Relaxed structures: R-3c AlF3(10-11) on P-6m2 GaSe(0001)

4 cells of AlF3(10-11) on 7 of GaSe(0001), with [01-1-1] along [5-4-10]; the film is strained by +3.7% and −1.8% in the plane and +0.2% along its normal. The learned potential PET-MAD placed the film on the substrate, for up to three pairs of terminations. DFT then relaxed up to 6 Å on each side of the interface, with the rest of the substrate held and the rest of the film rigid, and the same atoms of each slab alone.

The interface (40 Al, 120 F, 56 Ga and 56 Se atoms), relaxed in r2SCAN+rVV10:
272
Lattice="-1.8799 9.7683 0 -7.5196 -6.5122 0 0 0 67.2" pbc="T T F"
Se -7.521 -2.168 7.655
Se -3.761 -2.167 7.655
Se -5.641 1.089 7.655
Se -1.881 1.089 7.655
Se -7.521 4.345 7.655
Se -3.761 4.345 7.655
Se -1.881 7.601 7.655
Ga -5.642 -3.253 8.817
Ga -7.522 0.003 8.817
Ga -3.762 0.003 8.817
Ga -0.002 0.003 8.817
Ga -5.642 3.259 8.817
Ga -1.882 3.259 8.817
Ga -3.762 6.515 8.817
Ga -5.639 -3.256 11.258
Ga -7.519 0 11.258
Ga -3.759 0 11.258
Ga -9.399 3.256 11.258
Ga -5.639 3.256 11.258
Ga -1.879 3.256 11.258
Ga -3.759 6.512 11.258
Se -7.52 -2.171 12.419
Se -3.76 -2.171 12.419
Se -5.64 1.085 12.419
Se -1.88 1.085 12.419
Se -7.52 4.341 12.419
Se -3.76 4.341 12.419
Se -1.88 7.597 12.419
Se -5.64 -3.256 15.686
Se -7.52 0 15.686
Se -3.76 0 15.686
Se 0 0 15.686
Se -5.64 3.256 15.686
Se -1.88 3.256 15.686
Se -3.76 6.512 15.686
Ga -7.52 -4.341 16.843
Ga -5.64 -1.085 16.843
Ga -1.88 -1.085 16.843
Ga -7.52 2.171 16.843
Ga -3.76 2.171 16.843
Ga -5.64 5.427 16.843
Ga -1.88 5.427 16.843
Ga -7.52 -4.341 19.274
Ga -5.64 -1.085 19.274
Ga -1.88 -1.085 19.274
Ga -7.52 2.171 19.274
Ga -3.76 2.171 19.274
Ga -5.64 5.427 19.274
Ga -1.88 5.427 19.274
Se -5.64 -3.256 20.432
Se -7.52 0 20.432
Se -3.76 0 20.432
Se 0 0 20.432
Se -5.64 3.256 20.432
Se -1.88 3.256 20.432
Se -3.76 6.512 20.432
Se -7.52 -2.171 23.699
Se -3.76 -2.171 23.699
Se -5.64 1.085 23.699
Se -1.88 1.085 23.699
Se -7.52 4.341 23.699
Se -3.76 4.341 23.699
Se -1.88 7.597 23.699
Ga -5.64 -3.256 24.857
Ga -7.52 0 24.857
Ga -3.76 0 24.857
Ga 0 0 24.857
Ga -5.64 3.256 24.857
Ga -1.88 3.256 24.857
Ga -3.76 6.512 24.857
Ga -5.64 -3.256 27.289
Ga -7.52 0 27.289
Ga -3.76 0 27.289
Ga 0 0 27.289
Ga -5.64 3.256 27.289
Ga -1.88 3.256 27.289
Ga -3.76 6.512 27.289
Se -7.52 -2.171 28.447
Se -3.76 -2.171 28.447
Se -5.64 1.085 28.447
Se -1.88 1.085 28.447
Se -7.52 4.341 28.447
Se -3.76 4.341 28.447
Se -1.88 7.597 28.447
Se -5.64 -3.256 31.714
Se -7.52 0 31.714
Se -3.76 0 31.714
Se 0 0 31.714
Se -5.64 3.256 31.714
Se -1.88 3.256 31.714
Se -3.76 6.512 31.714
Ga -7.519 -4.342 32.875
Ga -5.641 -1.085 32.879
Ga -1.884 -1.087 32.866
Ga -7.522 2.171 32.867
Ga -3.758 2.173 32.875
Ga -5.642 5.428 32.868
Ga -1.875 5.426 32.864
Ga -7.51 -4.345 35.313
Ga -5.639 -1.09 35.318
Ga -1.891 -1.091 35.294
Ga -7.529 2.174 35.298
Ga -3.762 2.178 35.312
Ga -5.651 5.425 35.299
Ga -1.863 5.421 35.293
Se -0.022 -0.018 36.447
Se -3.744 6.489 36.427
Se -5.634 -3.257 36.48
Se -7.518 0.012 36.465
Se -3.76 0.008 36.464
Se -5.652 3.258 36.453
Se -1.868 3.261 36.462
F -3.056 -2.014 38.94
F -3.84 2.582 39
F -7.917 4.185 38.966
F -6.696 -1.482 39.458
F -1.532 6.175 39.742
F -0.903 1.282 40.066
Al -6.748 -5.069 40.362
Al -7.493 -0.347 40.383
Al -2.601 -1.729 40.457
Al -3.485 3.097 40.485
F -2.862 8.308 40.91
F -5.785 0.257 40.956
F -1.925 3.567 40.967
F -6.811 5.08 40.998
F -4.357 4.446 41.12
F -3.365 -0.394 41.218
F -7.939 1.213 41.299
F -7.022 -3.593 41.352
F -5.003 6.817 41.56
F -4.01 1.962 41.674
F -8.663 3.542 41.72
F -7.769 -1.251 41.896
Al -5.598 5.208 42.24
Al -4.632 0.342 42.286
Al -1.671 8.461 42.3
Al -0.755 3.623 42.371
F -5.103 -1.271 42.929
F -1.341 2.007 42.938
F -6.023 3.608 42.941
F -2.285 6.882 42.937
F -4.872 -3.752 43.328
F -1.113 -0.505 43.265
F -5.818 1.118 43.346
F -2.088 4.347 43.334
F -4.315 5.445 43.539
F -3.381 0.544 43.603
F -7.15 -2.73 43.747
F -8.08 2.175 43.694
Al -5.478 -2.396 44.309
Al -1.723 0.85 44.279
Al -6.423 2.49 44.308
Al -2.676 5.74 44.284
F -7.58 -5.368 44.923
F -3.81 -2.097 44.924
F -8.521 -0.487 44.924
F -4.752 2.778 44.926
F -6.059 -1.018 45.294
F -2.299 2.238 45.294
F -6.999 3.866 45.294
F -3.239 7.122 45.294
F -5.882 -3.532 45.647
F -2.122 -0.276 45.647
F -6.822 1.352 45.647
F -3.062 4.608 45.647
Al -6.407 -5.157 46.273
Al -2.647 -1.901 46.273
Al -7.346 -0.273 46.273
Al -3.587 2.983 46.273
F -7.861 -1.9 46.893
F -4.101 1.356 46.893
F -8.801 2.984 46.893
F -5.041 6.24 46.893
F -7.686 -4.419 47.264
F -3.926 -1.163 47.264
F -8.626 0.465 47.264
F -4.866 3.721 47.264
F -6.163 -0.062 47.626
F -2.404 3.194 47.626
F -7.103 4.822 47.626
F -3.344 8.078 47.626
Al -4.477 0.214 48.245
Al -0.717 3.47 48.245
Al -5.417 5.098 48.245
Al -1.657 8.354 48.245
F -6.552 -2.762 48.865
F -2.792 0.494 48.865
F -7.492 2.122 48.865
F -3.732 5.378 48.865
F -4.082 -3.3 49.243
F -0.322 -0.044 49.243
F -5.022 1.584 49.243
F -1.262 4.84 49.243
F -4.846 -0.93 49.596
F -1.086 2.326 49.596
F -5.786 3.954 49.596
F -2.026 7.21 49.596
Al -5.37 -2.555 50.221
Al -1.61 0.701 50.221
Al -6.31 2.329 50.221
Al -2.55 5.585 50.221
F -5.884 -4.182 50.842
F -2.124 -0.926 50.842
F -6.824 0.702 50.842
F -3.064 3.958 50.842
F -6.65 -1.817 51.213
F -2.89 1.439 51.213
F -7.59 3.067 51.213
F -3.83 6.323 51.213
F -4.187 -2.344 51.575
F -0.427 0.912 51.575
F -5.127 2.54 51.575
F -1.367 5.796 51.575
Al -6.26 -5.324 52.194
Al -2.5 -2.068 52.194
Al -7.2 -0.44 52.194
Al -3.44 2.816 52.194
F -5.516 -0.16 52.814
F -1.756 3.096 52.814
F -6.455 4.724 52.814
F -2.696 7.98 52.814
F -6.805 -3.955 53.192
F -3.046 -0.699 53.192
F -7.745 0.929 53.192
F -3.986 4.185 53.192
F -7.569 -1.584 53.545
F -3.809 1.672 53.545
F -8.509 3.3 53.545
F -4.749 6.556 53.545
Al -8.092 -3.205 54.159
Al -4.362 0.083 54.181
Al -9.032 1.679 54.159
Al -5.302 4.967 54.181
F -1.091 1.658 54.733
F -2.031 6.543 54.733
F -4.897 -1.499 54.847
F -5.837 3.386 54.847
F -4.617 -3.937 55.212
F -5.558 0.947 55.212
F -1.888 4.002 55.169
F -2.828 8.886 55.169
F -6.944 -3.027 55.541
F -3.15 0.242 55.529
F -7.884 1.857 55.541
F -4.09 5.126 55.529
Al -1.47 0.551 56.086
Al -2.41 5.435 56.086
Al -5.325 -2.586 56.234
Al -6.265 2.298 56.234
F -7.363 -5.762 56.731
F -8.303 -0.878 56.731
F -3.641 -2.249 56.943
F -4.581 2.635 56.943
F -2.135 1.931 57.006
F -3.075 6.815 57.006
F -5.957 -1.232 57.149
F -6.897 3.652 57.149
F -5.496 -3.748 57.579
F -1.849 -0.467 57.601
F -6.436 1.136 57.579
F -2.789 4.417 57.601
Al -3.218 2.803 57.992
Al -4.158 7.687 57.992
Al -6.434 -5.141 58.167
Al -7.374 -0.256 58.167
F -7.761 -4.2 58.643
F -8.701 0.684 58.643
F -7.002 -1.206 59.462
F -3.492 2.313 59.511
F -7.942 3.678 59.462
F -4.432 7.197 59.511

The strained slab of R-3c AlF3(10-11) alone (40 Al and 120 F atoms), relaxed in r2SCAN+rVV10:
160
Lattice="-1.8799 9.7683 0 -7.5196 -6.5122 0 0 0 34.56" pbc="T T F"
F -2.808 -2.154 6.986
F -3.806 2.834 6.987
F -7.994 4.093 7.11
F -7.018 -0.958 7.177
F -1.854 6.125 8.212
F -0.943 1.235 8.261
Al -6.78 -5.119 8.511
Al -2.556 -1.794 8.54
Al -7.699 -0.271 8.509
Al -3.493 3.118 8.543
F -5.882 0.17 9.104
F -1.935 3.514 9.091
F -6.813 5.037 9.095
F -2.879 8.382 9.088
F -3.436 -0.488 9.238
F -4.372 4.417 9.256
F -7.027 -3.577 9.407
F -7.968 1.282 9.381
F -4.049 1.896 9.632
F -5.006 6.78 9.648
F -8.674 3.577 9.929
F -7.737 -1.289 9.963
Al -4.656 0.304 10.343
Al -5.604 5.186 10.349
Al -0.76 3.607 10.474
Al -1.691 8.479 10.458
F -2.264 6.872 11.046
F -5.097 -1.291 11.053
F -1.328 1.999 11.056
F -6.029 3.59 11.056
F -4.863 -3.761 11.441
F -1.113 -0.539 11.448
F -5.801 1.124 11.433
F -2.082 4.343 11.447
F -3.369 0.554 11.643
F -4.319 5.442 11.651
F -7.14 -2.743 11.837
F -8.08 2.146 11.827
Al -5.479 -2.409 12.424
Al -1.736 0.844 12.393
Al -6.419 2.474 12.422
Al -2.682 5.731 12.393
F -7.582 -5.392 13.033
F -3.812 -2.116 13.035
F -8.527 -0.501 13.036
F -4.752 2.764 13.037
F -6.064 -1.03 13.405
F -2.304 2.226 13.405
F -7.004 3.854 13.405
F -3.244 7.11 13.405
F -5.888 -3.544 13.757
F -2.128 -0.288 13.757
F -6.828 1.34 13.757
F -3.068 4.596 13.757
Al -6.412 -5.169 14.383
Al -2.652 -1.913 14.383
Al -7.352 -0.285 14.383
Al -3.592 2.971 14.383
F -7.866 -1.912 15.003
F -4.106 1.344 15.003
F -8.806 2.972 15.003
F -5.046 6.228 15.003
F -7.692 -4.431 15.374
F -3.932 -1.175 15.374
F -8.632 0.453 15.374
F -4.872 3.709 15.374
F -6.169 -0.074 15.736
F -2.409 3.182 15.736
F -7.109 4.81 15.736
F -3.349 8.066 15.736
Al -4.482 0.202 16.355
Al -0.722 3.458 16.355
Al -5.422 5.086 16.355
Al -1.662 8.342 16.355
F -6.558 -2.774 16.976
F -2.798 0.482 16.976
F -7.497 2.11 16.976
F -3.738 5.366 16.976
F -4.088 -3.312 17.353
F -0.328 -0.057 17.353
F -5.027 1.572 17.353
F -1.268 4.828 17.353
F -4.851 -0.942 17.706
F -1.091 2.314 17.706
F -5.791 3.942 17.706
F -2.031 7.198 17.706
Al -5.375 -2.567 18.332
Al -1.615 0.689 18.332
Al -6.315 2.317 18.332
Al -2.555 5.573 18.332
F -5.89 -4.194 18.952
F -2.13 -0.938 18.952
F -6.83 0.69 18.952
F -3.07 3.946 18.952
F -6.655 -1.829 19.323
F -2.895 1.427 19.323
F -7.595 3.055 19.323
F -3.835 6.311 19.323
F -4.192 -2.356 19.685
F -0.433 0.9 19.685
F -5.132 2.528 19.685
F -1.373 5.784 19.685
Al -6.265 -5.336 20.304
Al -2.506 -2.08 20.304
Al -7.205 -0.452 20.304
Al -3.445 2.804 20.304
F -5.521 -0.172 20.924
F -1.761 3.084 20.924
F -6.461 4.712 20.924
F -2.701 7.968 20.924
F -6.811 -3.967 21.302
F -3.051 -0.711 21.302
F -7.751 0.917 21.302
F -3.991 4.173 21.302
F -7.574 -1.596 21.655
F -3.814 1.66 21.655
F -8.514 3.288 21.655
F -4.754 6.544 21.655
Al -8.097 -3.217 22.269
Al -4.367 0.071 22.291
Al -9.037 1.667 22.269
Al -5.307 4.955 22.291
F -1.096 1.646 22.844
F -2.036 6.53 22.844
F -4.902 -1.511 22.957
F -5.842 3.374 22.957
F -4.623 -3.949 23.322
F -5.563 0.935 23.322
F -1.893 3.989 23.279
F -2.833 8.874 23.279
F -3.155 0.23 23.64
F -4.095 5.114 23.64
F -6.95 -3.039 23.651
F -7.89 1.845 23.651
Al -1.475 0.539 24.197
Al -2.415 5.423 24.197
Al -5.331 -2.598 24.344
Al -6.271 2.286 24.344
F -7.369 -5.775 24.842
F -8.309 -0.89 24.842
F -3.647 -2.261 25.053
F -2.141 1.919 25.117
F -4.586 2.623 25.053
F -3.08 6.803 25.117
F -5.963 -1.244 25.259
F -6.903 3.64 25.259
F -5.501 -3.76 25.69
F -1.855 -0.479 25.711
F -6.441 1.124 25.69
F -2.795 4.405 25.711
Al -3.224 2.79 26.102
Al -4.164 7.675 26.102
Al -6.44 -5.153 26.278
Al -7.38 -0.269 26.278
F -7.767 -4.212 26.753
F -8.707 0.672 26.753
F -7.007 -1.218 27.573
F -3.497 2.3 27.621
F -7.947 3.666 27.573
F -4.437 7.185 27.621

The interface (40 Al, 120 F, 56 Ga and 56 Se atoms), relaxed in r2SCAN+rVV10:
272
Lattice="-1.8799 9.7683 0 -7.5196 -6.5122 0 0 0 67.2" pbc="T T F"
Se -5.641 -3.253 7.655
Se -7.521 0.003 7.655
Se -3.761 0.003 7.655
Se -0.001 0.003 7.655
Se -5.641 3.259 7.655
Se -1.881 3.259 7.655
Se -3.761 6.515 7.655
Ga -7.522 -4.339 8.817
Ga -5.642 -1.083 8.817
Ga -1.882 -1.083 8.817
Ga -7.522 2.173 8.817
Ga -3.762 2.173 8.817
Ga -5.642 5.429 8.817
Ga -1.882 5.429 8.817
Ga -7.519 -4.342 11.258
Ga -5.639 -1.085 11.258
Ga -1.879 -1.086 11.258
Ga -7.519 2.171 11.258
Ga -3.759 2.171 11.258
Ga -5.639 5.427 11.258
Ga -1.879 5.427 11.258
Se -5.64 -3.256 12.419
Se -7.52 0 12.419
Se -3.76 0 12.419
Se 0 0 12.419
Se -5.64 3.256 12.419
Se -1.88 3.256 12.419
Se -3.76 6.512 12.419
Se -7.52 -2.171 15.686
Se -3.76 -2.171 15.686
Se -5.64 1.085 15.686
Se -1.88 1.085 15.686
Se -7.52 4.341 15.686
Se -3.76 4.341 15.686
Se -1.88 7.597 15.686
Ga -5.64 -3.256 16.844
Ga -7.52 0 16.844
Ga -3.76 0 16.844
Ga 0 0 16.844
Ga -5.64 3.256 16.844
Ga -1.88 3.256 16.844
Ga -3.76 6.512 16.844
Ga -5.64 -3.256 19.276
Ga -7.52 0 19.276
Ga -3.76 0 19.276
Ga 0 0 19.276
Ga -5.64 3.256 19.276
Ga -1.88 3.256 19.276
Ga -3.76 6.512 19.276
Se -7.52 -2.171 20.434
Se -3.76 -2.171 20.434
Se -5.64 1.085 20.434
Se -1.88 1.085 20.434
Se -7.52 4.341 20.434
Se -3.76 4.341 20.434
Se -1.88 7.597 20.434
Se -5.64 -3.256 23.701
Se -7.52 0 23.701
Se -3.76 0 23.701
Se 0 0 23.701
Se -5.64 3.256 23.701
Se -1.88 3.256 23.701
Se -3.76 6.512 23.701
Ga -7.52 -4.341 24.858
Ga -5.64 -1.085 24.858
Ga -1.88 -1.085 24.858
Ga -7.52 2.171 24.858
Ga -3.76 2.171 24.858
Ga -5.64 5.427 24.858
Ga -1.88 5.427 24.858
Ga -7.52 -4.341 27.289
Ga -5.64 -1.085 27.289
Ga -1.88 -1.085 27.289
Ga -7.52 2.171 27.289
Ga -3.76 2.171 27.289
Ga -5.64 5.427 27.289
Ga -1.88 5.427 27.289
Se -5.64 -3.256 28.447
Se -7.52 0 28.447
Se -3.76 0 28.447
Se 0 0 28.447
Se -5.64 3.256 28.447
Se -1.88 3.256 28.447
Se -3.76 6.512 28.447
Se -7.52 -2.171 31.714
Se -3.76 -2.171 31.714
Se -5.64 1.085 31.714
Se -1.88 1.085 31.714
Se -7.52 4.341 31.714
Se -3.76 4.341 31.714
Se -1.88 7.597 31.714
Ga -5.639 -3.258 32.882
Ga -7.522 -0.001 32.873
Ga -3.761 0.002 32.858
Ga -0.001 0.002 32.873
Ga -5.642 3.256 32.87
Ga -1.88 3.261 32.867
Ga -3.758 6.513 32.869
Ga -5.638 -3.256 35.324
Ga -7.526 -0.002 35.309
Ga -3.773 0.007 35.281
Ga 0 0.005 35.31
Ga -5.651 3.254 35.302
Ga -1.886 3.288 35.297
Ga -3.758 6.52 35.3
Se -3.747 -2.149 36.449
Se -1.902 1.111 36.432
Se -7.518 -2.171 36.472
Se -5.646 1.082 36.452
Se -7.523 4.333 36.476
Se -3.78 4.349 36.456
Se -1.883 7.606 36.469
F -1.952 5.352 38.926
F -5.265 -3.311 38.966
F -0.711 0.037 39.16
F -5.02 2.67 39.335
F -6.5 0.472 39.761
F -3.157 -2.171 40.123
Al -4.788 -2.614 40.378
Al -6.099 1.977 40.389
Al -1.41 0.495 40.541
Al -2.388 5.499 40.47
F -3.063 0.388 40.941
F -3.968 5.051 40.937
F -6.623 -2.937 41.003
F -7.829 2.115 40.979
F -1.141 2.101 41.117
F -2.207 7.014 41.258
F -5.06 -1.15 41.376
F -6.028 3.597 41.402
F -1.418 4.554 41.548
F -4.363 -3.716 41.71
F -0.637 -0.321 41.845
F -5.222 1.339 41.822
Al -7.8 -3.237 42.246
Al -5.153 4.796 42.323
Al -4.184 0.006 42.361
Al -8.834 1.649 42.351
F -7.744 0.342 42.931
F -6.816 -4.572 42.955
F -3.044 -1.268 42.961
F -3.979 3.587 42.968
F -7.034 -2.055 43.337
F -3.218 1.171 43.329
F -4.23 6.062 43.275
F -7.977 2.805 43.381
F -1.564 3.013 43.544
F -5.318 -0.235 43.729
F -6.259 4.632 43.733
F -2.497 7.837 43.669
Al -6.979 -0.575 44.32
Al -3.196 2.674 44.301
Al -7.918 4.309 44.328
Al -4.167 7.542 44.3
F -3.936 -2.562 44.936
F -0.181 0.703 44.943
F -4.861 2.316 44.94
F -1.12 5.582 44.931
F -6.017 -3.971 45.311
F -2.258 -0.715 45.311
F -6.957 0.913 45.311
F -3.198 4.169 45.311
F -6.188 -1.486 45.664
F -2.428 1.77 45.664
F -7.128 3.398 45.664
F -3.368 6.654 45.664
Al -5.098 -2.801 46.289
Al -1.338 0.455 46.289
Al -6.038 2.083 46.289
Al -2.278 5.339 46.289
F -4.956 0.763 46.91
F -1.197 4.019 46.91
F -5.896 5.647 46.91
F -2.137 8.903 46.91
F -4.184 -1.641 47.281
F -0.424 1.616 47.281
F -5.124 3.244 47.281
F -1.364 6.5 47.281
F -6.275 -3.044 47.642
F -2.515 0.212 47.642
F -7.215 1.84 47.642
F -3.455 5.096 47.642
Al -7.944 -3.414 48.262
Al -4.184 -0.158 48.262
Al -8.884 1.47 48.262
Al -5.124 4.726 48.262
F -5.852 -0.523 48.882
F -2.092 2.733 48.882
F -6.792 4.361 48.882
F -3.032 7.617 48.882
F -7.946 -1.94 49.26
F -4.186 1.316 49.26
F -8.886 2.944 49.26
F -5.126 6.201 49.26
F -7.176 -4.339 49.612
F -3.417 -1.083 49.612
F -8.116 0.545 49.612
F -4.357 3.801 49.612
Al -7.026 -0.77 50.238
Al -3.267 2.486 50.238
Al -7.966 4.114 50.238
Al -4.206 7.37 50.238
F -5.945 -2.09 50.858
F -2.185 1.166 50.858
F -6.885 2.794 50.858
F -3.125 6.05 50.858
F -6.112 0.391 51.23
F -2.352 3.647 51.23
F -7.052 5.275 51.23
F -3.292 8.531 51.23
F -7.263 -5.897 51.591
F -3.503 -2.641 51.591
F -8.203 -1.013 51.591
F -4.443 2.243 51.591
Al -5.172 -3.011 52.211
Al -1.412 0.245 52.211
Al -6.112 1.874 52.211
Al -2.352 5.13 52.211
F -6.84 -3.376 52.831
F -3.08 -0.12 52.831
F -7.78 1.508 52.831
F -4.02 4.764 52.831
F -5.174 -1.536 53.209
F -1.414 1.72 53.209
F -6.114 3.348 53.209
F -2.354 6.604 53.209
F -5.345 0.948 53.561
F -1.585 4.204 53.561
F -6.285 5.832 53.561
F -2.525 9.088 53.561
Al -8.001 -3.578 54.197
Al -4.258 -0.363 54.175
Al -8.941 1.306 54.197
Al -5.198 4.521 54.175
F -3.164 -1.701 54.75
F -4.104 3.183 54.75
F -6.918 -4.848 54.863
F -7.858 0.036 54.863
F -7.212 -2.332 55.228
F -3.294 0.77 55.186
F -8.152 2.552 55.228
F -4.234 5.654 55.186
F -1.666 2.632 55.546
F -2.606 7.516 55.546
F -5.389 -0.624 55.558
F -6.329 4.261 55.558
Al -3.341 2.295 56.103
Al -4.281 7.179 56.103
Al -7.056 -0.815 56.251
Al -7.996 4.07 56.251
F -3.985 -3.008 56.748
F -4.925 1.876 56.748
F -2.296 -1.06 57.023
F -0.286 0.501 56.96
F -3.236 3.824 57.023
F -1.226 5.385 56.96
F -6.032 -4.207 57.166
F -6.972 0.677 57.166
F -6.467 -1.83 57.596
F -2.611 1.491 57.617
F -7.407 3.054 57.596
F -3.551 6.375 57.617
Al -1.613 0.151 58.009
Al -2.553 5.035 58.009
Al -5.078 -2.775 58.184
Al -6.018 2.109 58.184
F -4.195 -1.41 58.66
F -5.135 3.474 58.66
F -5.072 -3.795 59.479
F -1.178 -0.203 59.528
F -6.012 1.089 59.479
F -2.118 4.681 59.528
